Relaxed surfaces of NaHf4N5 (I4/m)

Miller indices refer to the conventional cell with roughly a = 7.2 Å, c = 4.5 Å. A slab's termination, or an adsorbate's site, needn't be the most stable one. Unless it was free, the lattice is the bulk crystal's, which may come from another functional.

A (001) slab (20 Hf, 25 N and 5 Na atoms), relaxed in r2SCAN:
50
Lattice="7.1664 0 0 0 7.1664 0 0 0 24.023" pbc="T T F"
Na 3.583 3.583 7.114
N 0 0 7.382
N 2.833 1.298 7.545
N 5.868 2.833 7.545
N 1.298 4.334 7.545
N 4.334 5.868 7.545
Hf 5.018 0.743 7.641
Hf 0.743 2.148 7.641
Hf 6.423 5.018 7.641
Hf 2.148 6.423 7.641
N 4.955 0.74 9.703
N 0.74 2.211 9.703
N 3.583 3.583 9.745
N 6.426 4.955 9.703
N 2.211 6.426 9.703
Na 0 0 9.761
Hf 2.868 1.508 9.816
Hf 5.659 2.868 9.816
Hf 1.508 4.298 9.816
Hf 4.298 5.659 9.816
N 0 0 12.011
Hf 5.044 0.763 12.011
N 2.85 1.35 12.011
Hf 0.763 2.123 12.011
N 5.817 2.85 12.011
Na 3.583 3.583 12.011
N 1.35 4.316 12.011
Hf 6.403 5.044 12.011
N 4.316 5.817 12.011
Hf 2.123 6.403 12.011
Hf 2.868 1.508 14.207
Hf 5.659 2.868 14.207
Hf 1.508 4.298 14.207
Hf 4.298 5.659 14.207
Na 0 0 14.262
N 4.955 0.74 14.32
N 0.74 2.211 14.32
N 3.583 3.583 14.278
N 6.426 4.955 14.32
N 2.211 6.426 14.32
Hf 5.018 0.743 16.382
Hf 0.743 2.148 16.382
Hf 6.423 5.018 16.382
Hf 2.148 6.423 16.382
N 2.833 1.298 16.478
N 5.868 2.833 16.478
N 1.298 4.334 16.478
N 4.334 5.868 16.478
N 0 0 16.641
Na 3.583 3.583 16.909

A (310) slab (20 Hf, 25 N and 5 Na atoms), relaxed in r2SCAN:
50
Lattice="4.5115 0 0 2.2557 11.3311 0 0 0 24.2389" pbc="T T F"
Na 2.256 4.514 7.149
N 2.256 11.329 7.461
N 2.256 2.119 7.62
Hf 4.511 6.71 7.646
N 2.256 6.937 7.626
N 4.511 9.062 7.591
Hf 2.256 0.001 7.744
Hf 4.511 2.312 7.721
N 4.511 4.545 7.668
Hf 2.256 9.088 7.738
N 4.511 6.803 9.699
Hf 2.256 2.33 9.836
N 4.511 2.346 9.815
N 2.256 8.991 9.823
N 4.511 11.327 9.81
Na 4.511 0.022 9.876
Hf 4.511 4.556 9.863
Hf 2.256 6.715 9.922
Hf 4.511 9.085 9.903
N 2.256 4.518 9.962
Hf 2.256 9.072 12.049
Hf 2.256 0.044 12.118
Hf 4.511 2.222 12.121
N 2.256 2.277 12.069
N 4.511 4.457 12.115
N 2.256 6.799 12.119
Na 4.511 6.799 12.119
N 4.511 9.141 12.124
Hf 2.256 4.525 12.19
N 2.256 11.32 12.17
Hf 4.511 4.513 14.336
Hf 2.256 6.882 14.317
N 2.256 9.079 14.276
Na 2.256 2.245 14.363
N 4.511 2.271 14.429
N 2.256 4.607 14.416
Hf 4.511 9.041 14.375
Hf 2.256 11.267 14.403
N 4.511 11.251 14.424
N 4.511 6.794 14.54
Hf 4.511 2.265 16.495
Hf 2.256 4.509 16.5
Hf 4.511 11.285 16.518
N 4.511 0.147 16.619
N 4.511 4.535 16.648
N 2.256 6.661 16.613
Hf 4.511 6.887 16.593
N 4.511 9.052 16.571
N 2.256 2.268 16.778
Na 2.256 9.084 17.09
